Relaxed structures from a DFT study of interstitial H near the interface of pseudomorphic Si0.5Ge0.5 on Si(001)

They can include metastable forms and reference structures, such as a clean host or a free molecule. Learned potentials proposed many of the starting structures, and made any amorphous part.

A periodic cell (Ge60HSi180, charge -1), relaxed in r2SCAN:
241
Lattice="12.174 0 0 0 12.174 0 0 0 33.1968" pbc="T T T"
Ge 7.902 0.596 0.705
Si 11.583 1.818 0.69
Si 3.038 3.023 0.744
Si 6.666 4.267 0.686
Ge 10.337 5.472 0.683
Ge 1.826 6.671 0.73
Si 5.458 7.966 0.702
Ge 9.109 9.163 0.716
Ge 0.62 10.31 0.715
Si 4.261 11.572 0.738
Ge 0.021 0.022 2.123
Si 3.649 1.21 2.123
Ge 7.246 2.454 2.119
Ge 10.992 3.629 2.11
Si 2.41 4.818 2.123
Ge 6.07 6.111 2.065
Ge 9.781 7.319 2.141
Si 1.223 8.498 2.137
Si 4.888 9.764 2.108
Si 8.477 10.963 2.137
Si 1.861 0.617 3.522
Si 5.442 1.794 3.525
Ge 9.124 3.043 3.528
Si 0.623 4.26 3.528
Ge 4.226 5.478 3.508
Ge 7.895 6.731 3.535
Si 11.632 7.882 3.526
Ge 3.053 9.152 3.517
Si 6.679 10.365 3.518
Ge 10.315 11.559 3.516
Si 6.081 0.001 4.904
Ge 1.223 2.431 4.947
Ge 4.863 3.622 4.946
Si 0.022 6.068 4.893
Si 3.647 7.308 4.906
Si 7.285 8.566 4.901
Ge 10.992 9.704 4.912
Si 2.467 11.007 4.908
Ge 9.724 1.214 4.995
Ge 8.498 4.875 4.967
Si 7.851 0.619 6.33
Ge 10.394 5.481 6.35
Ge 1.845 6.664 6.312
Ge 5.475 7.906 6.291
Ge 9.122 9.094 6.324
Ge 0.647 10.424 6.334
Si 4.269 11.6 6.278
Si 11.576 1.82 6.376
Si 3.038 3.059 6.364
Si 6.689 4.221 6.352
Ge 3.662 1.22 7.741
Si 7.267 2.417 7.716
Si 10.994 3.63 7.724
Si 2.467 4.854 7.743
Ge 6.091 6.054 7.747
Ge 1.21 8.53 7.731
Ge 4.858 9.782 7.698
Ge 8.555 10.992 7.722
Si 0.012 0.043 7.782
Si 9.724 7.284 7.755
Si 5.489 1.868 9.141
Ge 9.133 3.02 9.074
Si 4.255 5.444 9.139
Si 7.927 6.696 9.119
Ge 6.706 10.371 9.146
Si 10.387 11.552 9.136
Si 1.827 0.626 9.154
Ge 0.634 4.244 9.151
Ge 11.535 7.911 9.169
Ge 3.042 9.157 9.172
Ge 9.746 1.187 10.544
Si 4.841 3.644 10.527
Ge 8.522 4.875 10.512
Si 0.048 6.088 10.548
Si 10.927 9.758 10.546
Si 2.415 11.004 10.527
Ge 6.115 0.066 10.568
Si 1.275 2.422 10.564
Ge 3.679 7.265 10.563
Ge 7.323 8.501 10.558
Ge 6.673 4.226 11.945
Ge 10.386 5.507 11.925
Si 1.845 6.636 11.944
Si 9.137 9.188 11.947
Ge 0.6 10.37 11.922
Ge 4.226 11.607 11.943
Si 7.944 0.625 11.997
Ge 11.614 1.812 11.957
Si 3.063 3.052 11.952
Si 5.502 7.887 11.957
Si 3.659 1.261 13.345
Ge 9.706 7.346 13.349
Ge 1.252 8.483 13.304
Ge 4.899 9.73 13.329
Si 8.573 10.986 13.338
Si 7.343 2.429 13.363
Ge 10.977 3.672 13.378
Si 2.447 4.853 13.353
Ge 6.069 6.082 13.4
Si 12.173 12.158 13.369
Ge 1.839 0.618 14.734
Si 9.119 3.093 14.738
Si 0.647 4.281 14.745
Si 10.37 11.564 14.734
Ge 5.493 1.834 14.768
Si 4.226 5.455 14.785
Si 7.92 6.669 14.777
Ge 11.581 7.944 14.757
Ge 3.078 9.079 14.78
Ge 6.749 10.384 14.752
Ge 9.762 1.256 16.11
Si 10.99 9.781 16.137
Si 6.094 0 16.183
Ge 1.232 2.473 16.178
Si 4.874 3.672 16.168
Si 8.522 4.87 16.156
Ge 0.018 6.074 16.178
Si 3.662 7.252 16.188
Ge 7.318 8.499 16.177
Ge 2.459 10.95 16.192
Si 7.921 0.663 17.493
Si 6.699 4.27 17.529
Si 10.329 5.461 17.547
Si 9.218 9.097 17.492
Si 11.569 1.842 17.564
Si 3.087 3.06 17.562
Si 1.849 6.697 17.574
Si 5.463 7.891 17.561
Si 0.591 10.356 17.56
Si 4.301 11.577 17.571
Si 8.861 11.062 18.657
Si 0.039 0.025 18.914
Si 3.68 1.229 18.921
Si 7.311 2.445 18.907
Si 10.95 3.655 18.92
Si 2.443 4.868 18.93
Si 6.078 6.074 18.92
Si 9.739 7.293 18.912
Si 1.181 8.516 18.912
Si 4.785 9.703 18.913
H 7.61 10.633 19.599
Si 1.857 0.623 20.284
Si 5.49 1.839 20.281
Si 9.127 3.048 20.281
Si 0.605 4.261 20.28
Si 4.258 5.473 20.297
Si 7.903 6.694 20.271
Si 11.546 7.898 20.282
Si 2.99 9.118 20.291
Si 10.421 11.596 20.29
Si 6.353 10.236 20.546
Si 9.722 1.221 21.646
Si 1.21 2.435 21.644
Si 8.51 4.87 21.643
Si 12.164 6.081 21.649
Si 3.637 7.298 21.648
Si 10.94 9.729 21.638
Si 2.421 10.959 21.648
Si 6.027 0.04 21.707
Si 4.863 3.649 21.657
Si 7.277 8.455 21.71
Si 7.905 0.601 23.015
Si 11.552 1.826 23.003
Si 3.029 3.042 23.011
Si 6.688 4.259 23.011
Si 10.335 5.477 23.006
Si 1.813 6.69 23.01
Si 5.442 7.881 23.043
Si 9.121 9.133 23.01
Si 0.588 10.349 23.004
Si 4.215 11.574 23.043
Si 12.152 -0.001 24.367
Si 3.612 1.226 24.397
Si 7.29 2.431 24.371
Si 10.941 3.65 24.368
Si 2.421 4.865 24.374
Si 6.062 6.063 24.399
Si 9.726 7.301 24.367
Si 1.203 8.522 24.366
Si 4.852 9.735 24.377
Si 8.504 10.95 24.375
Si 1.792 0.615 25.746
Si 5.46 1.823 25.733
Si 9.117 3.039 25.732
Si 0.592 4.261 25.732
Si 7.901 6.69 25.735
Si 11.55 7.914 25.73
Si 3.026 9.129 25.734
Si 6.677 10.341 25.736
Si 10.331 11.564 25.732
Si 4.238 5.461 25.752
Si 9.725 1.215 27.096
Si 1.194 2.441 27.101
Si 4.853 3.638 27.102
Si 8.511 4.863 27.094
Si 12.159 6.088 27.093
Si 3.634 7.301 27.09
Si 7.291 8.516 27.093
Si 10.941 9.739 27.094
Si 2.418 10.958 27.088
Si 6.07 12.17 27.088
Si 7.895 0.606 28.45
Si 5.462 7.904 28.445
Si 0.597 10.351 28.449
Si 4.245 11.564 28.446
Si 11.549 1.829 28.459
Si 3.028 3.038 28.457
Si 6.684 4.253 28.453
Si 10.336 5.475 28.454
Si 1.812 6.697 28.453
Si 9.115 9.131 28.454
Si -0.001 0.003 29.813
Si 3.638 1.212 29.815
Si 7.288 2.426 29.818
Si 10.945 3.652 29.82
Si 2.428 4.871 29.813
Si 6.07 6.08 29.81
Si 9.72 7.301 29.81
Si 1.207 8.529 29.811
Si 4.857 9.733 29.799
Si 8.507 10.96 29.813
Si 1.825 0.603 31.186
Si 5.456 1.826 31.18
Si 9.118 3.037 31.173
Si 0.61 4.253 31.171
Si 4.25 5.478 31.183
Si 7.889 6.695 31.17
Si 11.551 7.917 31.159
Si 3.039 9.132 31.17
Si 6.674 10.348 31.163
Si 10.344 11.572 31.162
Si 9.759 1.22 32.531
Si 1.229 2.434 32.544
Si 4.839 3.646 32.549
Si 8.477 4.856 32.518
Si 12.172 6.091 32.5
Si 3.662 7.317 32.533
Si 7.271 8.523 32.523
Si 10.948 9.746 32.51
Si 2.464 10.956 32.541
Si 6.049 12.163 32.526

A periodic cell (Ge60HSi180, net moment 1 μB), relaxed in r2SCAN:
241
Lattice="12.174 0 0 0 12.174 0 0 0 33.1968" pbc="T T T"
Ge 7.901 0.595 0.706
Si 11.582 1.817 0.69
Si 3.037 3.022 0.744
Si 6.666 4.266 0.687
Ge 10.337 5.471 0.683
Ge 1.826 6.67 0.73
Si 5.458 7.964 0.702
Ge 9.109 9.162 0.716
Ge 0.619 10.309 0.716
Si 4.26 11.571 0.739
Ge 0.02 0.021 2.123
Si 3.649 1.209 2.123
Ge 7.246 2.454 2.12
Ge 10.992 3.628 2.111
Si 2.41 4.818 2.123
Ge 6.07 6.11 2.065
Ge 9.781 7.318 2.141
Si 1.223 8.497 2.136
Si 4.888 9.763 2.108
Si 8.476 10.962 2.138
Si 1.86 0.616 3.522
Si 5.442 1.793 3.525
Ge 9.124 3.043 3.528
Si 0.622 4.259 3.528
Ge 4.226 5.478 3.508
Ge 7.895 6.73 3.535
Si 11.631 7.881 3.527
Ge 3.053 9.15 3.517
Si 6.678 10.364 3.518
Ge 10.314 11.558 3.516
Si 6.08 0 4.905
Ge 1.223 2.43 4.947
Ge 4.862 3.622 4.946
Si 0.022 6.067 4.894
Si 3.647 7.308 4.906
Si 7.285 8.565 4.901
Ge 10.992 9.704 4.912
Si 2.466 11.007 4.909
Ge 9.724 1.214 4.995
Ge 8.498 4.874 4.967
Si 7.85 0.619 6.33
Ge 10.394 5.48 6.349
Ge 1.844 6.664 6.312
Ge 5.474 7.906 6.291
Ge 9.121 9.093 6.324
Ge 0.646 10.424 6.333
Si 4.267 11.6 6.279
Si 11.576 1.819 6.375
Si 3.037 3.059 6.364
Si 6.688 4.221 6.352
Ge 3.662 1.22 7.741
Si 7.266 2.418 7.716
Si 10.994 3.63 7.724
Si 2.467 4.854 7.744
Ge 6.089 6.054 7.747
Ge 1.21 8.53 7.731
Ge 4.857 9.782 7.698
Ge 8.554 10.991 7.722
Si 0.011 0.043 7.782
Si 9.724 7.284 7.755
Si 5.488 1.868 9.142
Ge 9.133 3.02 9.074
Si 4.255 5.445 9.14
Si 7.926 6.697 9.118
Ge 6.705 10.372 9.145
Si 10.386 11.553 9.136
Si 1.826 0.626 9.154
Ge 0.634 4.244 9.151
Ge 11.535 7.911 9.169
Ge 3.042 9.157 9.172
Ge 9.745 1.188 10.543
Si 4.841 3.645 10.529
Ge 8.522 4.875 10.51
Si 0.048 6.089 10.546
Si 10.926 9.758 10.545
Si 2.414 11.005 10.526
Ge 6.115 0.066 10.568
Si 1.275 2.423 10.563
Ge 3.678 7.266 10.563
Ge 7.323 8.502 10.556
Ge 6.674 4.227 11.944
Ge 10.384 5.508 11.923
Si 1.843 6.637 11.944
Si 9.135 9.188 11.946
Ge 0.599 10.37 11.922
Ge 4.225 11.608 11.943
Si 7.943 0.626 11.997
Ge 11.614 1.813 11.956
Si 3.061 3.053 11.952
Si 5.502 7.888 11.956
Si 3.658 1.262 13.345
Ge 9.704 7.347 13.35
Ge 1.25 8.485 13.306
Ge 4.897 9.731 13.327
Si 8.572 10.988 13.34
Si 7.342 2.431 13.364
Ge 10.978 3.675 13.377
Si 2.447 4.855 13.353
Ge 6.069 6.084 13.4
Si -0.001 12.159 13.369
Ge 1.838 0.619 14.734
Si 9.12 3.096 14.736
Si 0.647 4.281 14.746
Ge 6.747 10.385 14.75
Si 10.37 11.565 14.735
Ge 5.492 1.835 14.767
Si 4.226 5.457 14.784
Si 7.918 6.672 14.778
Ge 11.58 7.942 14.758
Ge 3.078 9.08 14.779
Ge 9.763 1.26 16.105
Si 10.991 9.78 16.136
Si 6.096 0.002 16.181
Ge 1.233 2.474 16.177
Si 4.874 3.674 16.167
Si 8.522 4.872 16.154
Ge 0.018 6.075 16.178
Si 3.661 7.254 16.187
Ge 7.316 8.504 16.177
Ge 2.459 10.952 16.189
Si 7.922 0.667 17.49
Si 6.699 4.272 17.528
Si 10.327 5.463 17.547
Si 9.215 9.103 17.493
Si 11.569 1.843 17.562
Si 3.087 3.061 17.562
Si 1.849 6.698 17.574
Si 5.462 7.891 17.562
Si 0.594 10.356 17.559
Si 4.301 11.578 17.571
Si 8.857 11.07 18.661
Si 0.043 0.026 18.913
Si 3.681 1.23 18.92
Si 7.311 2.447 18.907
Si 10.95 3.657 18.921
Si 2.444 4.869 18.93
Si 6.079 6.075 18.92
Si 9.738 7.297 18.914
Si 1.181 8.516 18.914
Si 4.785 9.703 18.912
H 7.61 10.636 19.601
Si 1.858 0.625 20.281
Si 5.492 1.836 20.28
Si 9.127 3.05 20.281
Si 0.606 4.261 20.279
Si 4.26 5.473 20.296
Si 7.902 6.695 20.271
Si 11.548 7.897 20.282
Si 2.987 9.119 20.291
Si 10.423 11.598 20.29
Si 6.354 10.229 20.542
Si 9.722 1.222 21.644
Si 1.211 2.436 21.643
Si 8.511 4.872 21.644
Si 12.165 6.08 21.648
Si 3.636 7.299 21.649
Si 10.941 9.73 21.636
Si 2.419 10.961 21.648
Si 6.028 0.036 21.706
Si 4.866 3.648 21.656
Si 7.276 8.453 21.712
Si 7.906 0.599 23.013
Si 11.553 1.826 23.003
Si 3.031 3.042 23.011
Si 6.689 4.259 23.013
Si 10.337 5.476 23.006
Si 1.813 6.691 23.011
Si 5.442 7.879 23.047
Si 9.12 9.132 23.011
Si 0.588 10.349 23.005
Si 4.214 11.575 23.045
Si 12.153 0 24.368
Si 3.614 1.227 24.396
Si 7.293 2.429 24.37
Si 10.943 3.65 24.368
Si 2.422 4.865 24.373
Si 6.063 6.061 24.4
Si 9.727 7.301 24.369
Si 1.203 8.522 24.366
Si 4.852 9.735 24.378
Si 8.506 10.95 24.377
Si 1.793 0.614 25.745
Si 5.462 1.822 25.732
Si 9.119 3.037 25.731
Si 0.593 4.261 25.732
Si 7.901 6.689 25.734
Si 11.552 7.913 25.731
Si 3.026 9.128 25.733
Si 6.678 10.341 25.735
Si 10.332 11.563 25.733
Si 4.238 5.459 25.751
Si 9.725 1.215 27.097
Si 1.195 2.44 27.101
Si 4.855 3.637 27.103
Si 8.511 4.862 27.094
Si 12.161 6.088 27.093
Si 3.634 7.3 27.091
Si 7.291 8.515 27.093
Si 10.942 9.738 27.094
Si 2.418 10.957 27.089
Si 6.072 12.17 27.089
Si 5.463 7.903 28.445
Si 0.598 10.35 28.45
Si 4.245 11.563 28.447
Si 7.895 0.605 28.451
Si 11.55 1.827 28.46
Si 3.029 3.037 28.458
Si 6.685 4.252 28.455
Si 10.336 5.474 28.454
Si 1.813 6.697 28.455
Si 9.114 9.129 28.454
Si 0 0.001 29.814
Si 3.638 1.211 29.814
Si 7.289 2.425 29.819
Si 10.947 3.651 29.819
Si 2.429 4.87 29.813
Si 6.07 6.079 29.81
Si 9.721 7.3 29.811
Si 1.207 8.528 29.811
Si 4.857 9.732 29.799
Si 8.508 10.959 29.814
Si 1.825 0.601 31.186
Si 5.456 1.825 31.18
Si 9.119 3.035 31.173
Si 0.61 4.252 31.171
Si 4.251 5.477 31.183
Si 7.89 6.694 31.17
Si 11.551 7.916 31.16
Si 3.04 9.131 31.169
Si 6.674 10.346 31.163
Si 10.345 11.57 31.162
Si 9.759 1.219 32.532
Si 1.229 2.433 32.545
Si 4.84 3.646 32.55
Si 8.478 4.854 32.518
Si -0.001 6.089 32.501
Si 3.661 7.317 32.534
Si 7.271 8.522 32.524
Si 10.947 9.745 32.511
Si 2.464 10.954 32.542
Si 6.049 12.162 32.526

A periodic cell (Ge60HSi180, net moment 1 μB), relaxed in r2SCAN:
241
Lattice="12.174 0 0 0 12.174 0 0 0 33.1968" pbc="T T T"
Ge 7.906 0.596 0.703
Si 11.587 1.818 0.688
Si 3.042 3.023 0.742
Si 6.672 4.266 0.684
Ge 10.342 5.472 0.68
Ge 1.83 6.671 0.727
Si 5.462 7.965 0.7
Ge 9.114 9.163 0.713
Ge 0.625 10.312 0.713
Si 4.265 11.572 0.737
Ge 0.023 0.022 2.122
Si 3.651 1.209 2.122
Ge 7.249 2.454 2.119
Ge 10.994 3.629 2.109
Si 2.413 4.818 2.122
Ge 6.073 6.11 2.063
Ge 9.783 7.318 2.139
Si 1.226 8.498 2.134
Si 4.891 9.763 2.107
Si 8.479 10.962 2.136
Si 1.862 0.616 3.522
Si 5.444 1.793 3.525
Ge 9.126 3.043 3.529
Si 0.624 4.259 3.528
Ge 4.229 5.477 3.508
Ge 7.897 6.731 3.534
Si 11.633 7.881 3.526
Ge 3.055 9.15 3.517
Si 6.681 10.364 3.518
Ge 10.317 11.558 3.515
Si 6.08 0 4.906
Ge 1.223 2.43 4.948
Ge 4.862 3.621 4.948
Si 0.023 6.067 4.894
Si 3.647 7.307 4.907
Si 7.285 8.564 4.902
Ge 10.992 9.703 4.912
Si 2.466 11.005 4.91
Ge 9.724 1.214 4.996
Ge 8.496 4.874 4.969
Si 7.85 0.618 6.331
Ge 1.843 6.662 6.315
Ge 5.473 7.906 6.293
Ge 9.121 9.092 6.326
Ge 0.645 10.421 6.336
Si 4.266 11.598 6.281
Si 11.575 1.818 6.377
Si 3.037 3.058 6.367
Si 6.686 4.221 6.356
Ge 10.393 5.48 6.35
Ge 3.659 1.218 7.745
Si 7.265 2.417 7.719
Si 10.992 3.629 7.726
Si 2.464 4.853 7.748
Ge 1.205 8.526 7.736
Ge 4.854 9.78 7.701
Ge 8.551 10.99 7.724
Si 0.009 0.041 7.784
Ge 6.084 6.054 7.752
Si 9.722 7.282 7.758
Si 5.486 1.866 9.144
Ge 9.131 3.018 9.079
Si 4.248 5.445 9.148
Si 7.923 6.696 9.121
Ge 6.702 10.37 9.148
Si 10.383 11.551 9.139
Si 1.822 0.623 9.159
Ge 0.63 4.242 9.155
Ge 11.53 7.907 9.177
Ge 3.037 9.155 9.175
Ge 9.743 1.185 10.549
Si 4.837 3.643 10.532
Ge 8.518 4.873 10.514
Si 2.408 11.001 10.532
Ge 6.112 0.064 10.572
Si 1.268 2.421 10.568
Si 0.04 6.082 10.557
Ge 3.666 7.267 10.574
Ge 7.318 8.5 10.56
Si 10.921 9.756 10.55
Ge 6.671 4.222 11.948
Ge 10.376 5.496 11.937
Ge 0.592 10.368 11.931
Ge 4.219 11.605 11.945
Si 7.939 0.621 12.002
Ge 11.61 1.808 11.966
Si 3.055 3.053 11.954
Si 1.829 6.64 11.959
Si 5.496 7.886 11.96
Si 9.13 9.186 11.952
Si 3.65 1.261 13.344
Ge 1.228 8.488 13.33
Ge 4.893 9.729 13.33
Si 8.565 10.982 13.35
Si 7.338 2.426 13.369
Ge 10.965 3.661 13.398
Si 2.441 4.854 13.359
Ge 6.063 6.079 13.4
Ge 9.699 7.344 13.356
Si 12.168 12.155 13.382
Ge 1.838 0.617 14.741
Si 10.363 11.56 14.748
Ge 5.482 1.836 14.762
Si 9.108 3.07 14.765
Si 0.642 4.278 14.75
Si 4.222 5.459 14.788
Si 7.912 6.664 14.777
Ge 11.554 7.947 14.79
Ge 3.073 9.08 14.785
Ge 6.738 10.381 14.759
Ge 9.737 1.227 16.143
Si 6.085 0.01 16.177
Ge 1.223 2.471 16.18
Si 4.868 3.672 16.166
Si 8.52 4.867 16.157
Ge 0.017 6.072 16.185
Si 3.664 7.258 16.195
Ge 7.319 8.492 16.175
Si 10.96 9.786 16.173
Ge 2.457 10.948 16.2
Si 7.891 0.617 17.534
Si 6.694 4.268 17.525
Si 9.165 9.13 17.54
Si 11.562 1.835 17.566
Si 3.078 3.061 17.56
Si 10.326 5.46 17.55
Si 1.854 6.7 17.577
Si 5.469 7.903 17.57
Si 0.593 10.358 17.566
Si 4.306 11.572 17.581
Si 0.008 0.014 18.922
Si 3.663 1.229 18.917
Si 7.3 2.444 18.903
Si 10.945 3.651 18.924
Si 2.446 4.869 18.931
Si 6.089 6.075 18.913
Si 9.753 7.302 18.909
Si 1.226 8.531 18.918
Si 4.896 9.74 18.934
Si 8.549 10.969 18.858
Si 1.835 0.618 20.275
Si 5.472 1.855 20.276
Si 9.123 3.037 20.28
Si 0.606 4.26 20.276
Si 4.266 5.484 20.29
Si 7.919 6.675 20.265
Si 11.575 7.905 20.28
Si 3.055 9.146 20.284
Si 10.347 11.569 20.259
Si 6.822 10.385 20.378
H 8.094 10.806 21.309
Si 9.718 1.205 21.636
Si 1.209 2.434 21.64
Si 8.52 4.861 21.642
Si 12.171 6.08 21.643
Si 3.642 7.309 21.642
Si 10.935 9.733 21.626
Si 2.419 10.962 21.642
Si 6.042 0.047 21.662
Si 4.865 3.663 21.654
Si 7.296 8.454 21.666
Si 7.89 0.616 23.008
Si 11.55 1.82 22.994
Si 3.033 3.046 23.003
Si 6.695 4.263 23.01
Si 10.345 5.473 23.004
Si 1.819 6.695 23.003
Si 5.458 7.899 23.015
Si 9.121 9.107 23.004
Si 0.587 10.345 22.992
Si 4.232 11.572 23.011
Si 3.64 1.225 24.371
Si 7.305 2.441 24.375
Si 10.952 3.647 24.362
Si 2.43 4.871 24.366
Si 6.082 6.082 24.376
Si 9.745 7.296 24.374
Si 1.208 8.524 24.358
Si 4.865 9.742 24.361
Si 8.507 10.949 24.352
Si 12.161 12.172 24.358
Si 1.812 0.612 25.723
Si 5.473 1.828 25.725
Si 9.13 3.046 25.732
Si 0.602 4.262 25.724
Si 4.255 5.472 25.731
Si 7.914 6.692 25.73
Si 11.566 7.91 25.732
Si 3.036 9.132 25.717
Si 6.69 10.345 25.724
Si 10.333 11.561 25.717
Si 9.734 1.213 27.086
Si 1.21 2.438 27.086
Si 4.865 3.647 27.091
Si 8.52 4.867 27.094
Si 12.172 6.087 27.092
Si 3.643 7.304 27.08
Si 7.299 8.519 27.085
Si 10.948 9.74 27.085
Si 2.429 10.958 27.077
Si 6.08 12.172 27.081
Si 7.904 0.607 28.444
Si 11.562 1.825 28.446
Si 3.038 3.043 28.448
Si 1.824 6.698 28.449
Si 5.471 7.906 28.438
Si 9.122 9.131 28.448
Si 0.606 10.353 28.439
Si 4.254 11.565 28.44
Si 6.692 4.254 28.451
Si 10.345 5.478 28.452
Si 0.009 0.003 29.806
Si 3.647 1.215 29.805
Si 7.296 2.426 29.814
Si 10.956 3.649 29.81
Si 2.437 4.873 29.809
Si 6.076 6.081 29.805
Si 9.728 7.304 29.808
Si 1.214 8.531 29.803
Si 4.864 9.734 29.793
Si 8.515 10.96 29.808
Si 1.834 0.604 31.179
Si 5.463 1.825 31.175
Si 9.128 3.036 31.166
Si 0.617 4.253 31.165
Si 4.258 5.478 31.179
Si 7.896 6.695 31.166
Si 11.559 7.919 31.155
Si 3.046 9.133 31.164
Si 6.681 10.348 31.159
Si 10.352 11.572 31.157
Si 9.764 1.22 32.528
Si 1.234 2.434 32.541
Si 4.845 3.646 32.547
Si 8.484 4.855 32.513
Si 0.004 6.091 32.496
Si 3.666 7.318 32.53
Si 7.276 8.523 32.521
Si 10.954 9.747 32.508
Si 2.47 10.957 32.537
Si 6.054 12.163 32.523
